Relaxed surfaces of Cu3Ge (Pmmn)

Miller indices refer to the conventional cell with roughly a = 4.2 Å, b = 5.2 Å, c = 4.5 Å. A slab's termination, or an adsorbate's site, needn't be the most stable one. Unless it was free, the lattice is the bulk crystal's, which may come from another functional.

A (100) slab with F added as an adsorbate (Cu36FGe12), relaxed in r2SCAN with the first 24 atoms held:
49
Lattice="4.5273 5.2371 0 -4.5273 5.2371 0 0 0 24.5722" pbc="T T F"
Ge -0.778 1.309 5.688
Ge -0.778 6.546 5.688
Cu 1.508 2.599 5.816
Cu -0.775 3.928 5.816
Cu -3.02 5.257 5.816
Cu 1.508 5.257 5.816
Cu 1.508 7.836 5.816
Cu -0.775 9.165 5.816
Ge 0.794 3.928 7.849
Ge 0.794 9.165 7.849
Cu 0.712 1.309 7.908
Cu -1.516 2.586 7.899
Cu -1.516 5.27 7.899
Cu 3.011 5.27 7.899
Cu 0.712 6.546 7.908
Cu -1.516 7.823 7.899
Ge -0.787 1.309 10.022
Cu 1.518 2.625 9.978
Cu -0.758 3.928 9.972
Cu -3.009 5.231 9.978
Cu 1.518 5.231 9.978
Ge -0.787 6.546 10.022
Cu 1.518 7.862 9.978
Cu -0.758 9.165 9.972
Cu 0.747 1.31 12.103
Cu -1.548 2.616 12.095
Ge 0.758 3.926 12.068
Cu -1.532 5.236 12.083
Cu 2.979 5.24 12.095
Cu 0.74 6.547 12.095
Cu -1.532 7.857 12.083
Ge 0.758 9.168 12.068
Ge -0.819 1.311 14.178
Cu 1.511 2.665 14.17
Cu -0.75 3.931 14.2
Cu -3.016 5.194 14.171
Cu 1.466 5.228 14.204
Ge -0.827 6.547 14.166
Cu 1.465 7.867 14.204
Cu -0.75 9.164 14.199
Cu 0.684 1.311 16.195
Cu -1.534 2.633 16.263
Cu -1.607 5.168 16.289
Cu 2.993 5.227 16.263
Cu 0.837 6.548 16.315
Cu -1.608 7.929 16.289
Ge 0.76 3.882 16.368
Ge 0.759 9.214 16.368
F -0.82 6.548 17.585

A (100) slab with F added as an adsorbate (Cu36FGe12), relaxed in r2SCAN with the first 24 atoms held:
49
Lattice="4.5273 5.2371 0 -4.5273 5.2371 0 0 0 24.5722" pbc="T T F"
Ge -0.778 1.309 5.688
Ge -0.778 6.546 5.688
Cu 1.508 2.599 5.816
Cu -0.775 3.928 5.816
Cu -3.02 5.257 5.816
Cu 1.508 5.257 5.816
Cu 1.508 7.836 5.816
Cu -0.775 9.165 5.816
Ge 0.794 3.928 7.849
Ge 0.794 9.165 7.849
Cu 0.712 1.309 7.908
Cu -1.516 2.586 7.899
Cu -1.516 5.27 7.899
Cu 3.011 5.27 7.899
Cu 0.712 6.546 7.908
Cu -1.516 7.823 7.899
Ge -0.787 1.309 10.022
Cu 1.518 2.625 9.978
Cu -0.758 3.928 9.972
Cu -3.009 5.231 9.978
Cu 1.518 5.231 9.978
Ge -0.787 6.546 10.022
Cu 1.518 7.862 9.978
Cu -0.758 9.165 9.972
Cu 0.762 1.309 12.114
Cu -1.518 2.611 12.085
Ge 0.775 3.919 12.06
Cu -1.533 5.238 12.096
Cu 3.009 5.245 12.085
Cu 0.739 6.546 12.096
Cu -1.533 7.855 12.096
Ge 0.775 9.174 12.06
Cu 1.522 5.203 14.134
Cu 1.522 7.89 14.134
Ge -0.767 1.309 14.229
Cu 1.502 2.648 14.23
Cu -0.735 3.952 14.173
Cu -3.026 5.208 14.23
Ge -0.825 6.546 14.215
Cu -0.735 9.141 14.173
Cu 0.802 6.546 16.173
Cu 0.676 1.309 16.323
Cu -1.526 2.617 16.252
Cu -1.455 5.124 16.316
Cu 3.002 5.238 16.252
Cu -1.455 7.969 16.316
Ge 0.773 3.972 16.362
Ge 0.773 9.121 16.362
F -2.16 6.546 17.599

A (100) slab with F added as an adsorbate (Cu36FGe12), relaxed in r2SCAN with the first 24 atoms held:
49
Lattice="4.5273 5.2371 0 -4.5273 5.2371 0 0 0 24.5722" pbc="T T F"
Ge -0.778 1.309 5.688
Ge -0.778 6.546 5.688
Cu 1.508 2.599 5.816
Cu -0.775 3.928 5.816
Cu -3.02 5.257 5.816
Cu 1.508 5.257 5.816
Cu 1.508 7.836 5.816
Cu -0.775 9.165 5.816
Ge 0.794 3.928 7.849
Ge 0.794 9.165 7.849
Cu 0.712 1.309 7.908
Cu -1.516 2.586 7.899
Cu -1.516 5.27 7.899
Cu 3.011 5.27 7.899
Cu 0.712 6.546 7.908
Cu -1.516 7.823 7.899
Ge -0.787 1.309 10.022
Cu 1.518 2.625 9.978
Cu -0.758 3.928 9.972
Cu -3.009 5.231 9.978
Cu 1.518 5.231 9.978
Ge -0.787 6.546 10.022
Cu 1.518 7.862 9.978
Cu -0.758 9.165 9.972
Cu 0.759 1.309 12.109
Cu -1.526 2.616 12.087
Ge 0.768 3.92 12.066
Cu -1.53 5.238 12.095
Cu 3.001 5.24 12.087
Cu 0.742 6.546 12.093
Cu -1.53 7.855 12.095
Ge 0.768 9.173 12.066
Ge -0.797 1.309 14.191
Cu 1.512 2.65 14.21
Cu -0.741 3.946 14.198
Cu -3.016 5.205 14.21
Cu 1.501 5.203 14.151
Ge -0.822 6.546 14.199
Cu 1.501 7.89 14.151
Cu -0.741 9.147 14.198
Cu 0.694 1.309 16.241
Cu 0.812 6.546 16.194
Cu -1.53 2.614 16.252
Cu -1.5 5.131 16.324
Cu 2.997 5.242 16.252
Cu -1.5 7.962 16.324
Ge 0.775 3.923 16.375
Ge 0.775 9.17 16.375
F -1.518 6.546 17.709

A (100) slab with F added as an adsorbate (Cu36FGe12), relaxed in r2SCAN with the first 24 atoms held:
49
Lattice="4.5273 5.2371 0 -4.5273 5.2371 0 0 0 24.5722" pbc="T T F"
Ge -0.778 1.309 5.688
Ge -0.778 6.546 5.688
Cu 1.508 2.599 5.816
Cu -0.775 3.928 5.816
Cu -3.02 5.257 5.816
Cu 1.508 5.257 5.816
Cu 1.508 7.836 5.816
Cu -0.775 9.165 5.816
Ge 0.794 3.928 7.849
Ge 0.794 9.165 7.849
Cu 0.712 1.309 7.908
Cu -1.516 2.586 7.899
Cu -1.516 5.27 7.899
Cu 3.011 5.27 7.899
Cu 0.712 6.546 7.908
Cu -1.516 7.823 7.899
Ge -0.787 1.309 10.022
Cu 1.518 2.625 9.978
Cu -0.758 3.928 9.972
Cu -3.009 5.231 9.978
Cu 1.518 5.231 9.978
Ge -0.787 6.546 10.022
Cu 1.518 7.862 9.978
Cu -0.758 9.165 9.972
Cu 0.748 1.303 12.09
Cu -1.539 2.599 12.084
Ge 0.777 3.928 12.08
Cu 3.018 5.243 12.092
Cu -1.539 5.257 12.084
Cu 0.748 6.553 12.09
Cu -1.509 7.849 12.092
Ge 0.782 9.165 12.069
Cu -0.753 3.928 14.128
Ge -0.783 1.337 14.244
Cu 1.529 2.632 14.154
Cu -3.026 5.205 14.194
Cu 1.529 5.223 14.154
Ge -0.783 6.519 14.244
Cu 1.502 7.888 14.194
Cu -0.736 9.165 14.175
Cu 0.76 1.354 16.263
Cu -1.509 2.654 16.272
Cu -1.509 5.202 16.272
Cu 2.969 5.202 16.255
Cu 0.76 6.501 16.263
Cu -1.558 7.891 16.255
Ge 0.77 9.165 16.393
Ge 0.721 3.928 16.928
F 0.805 3.928 18.697
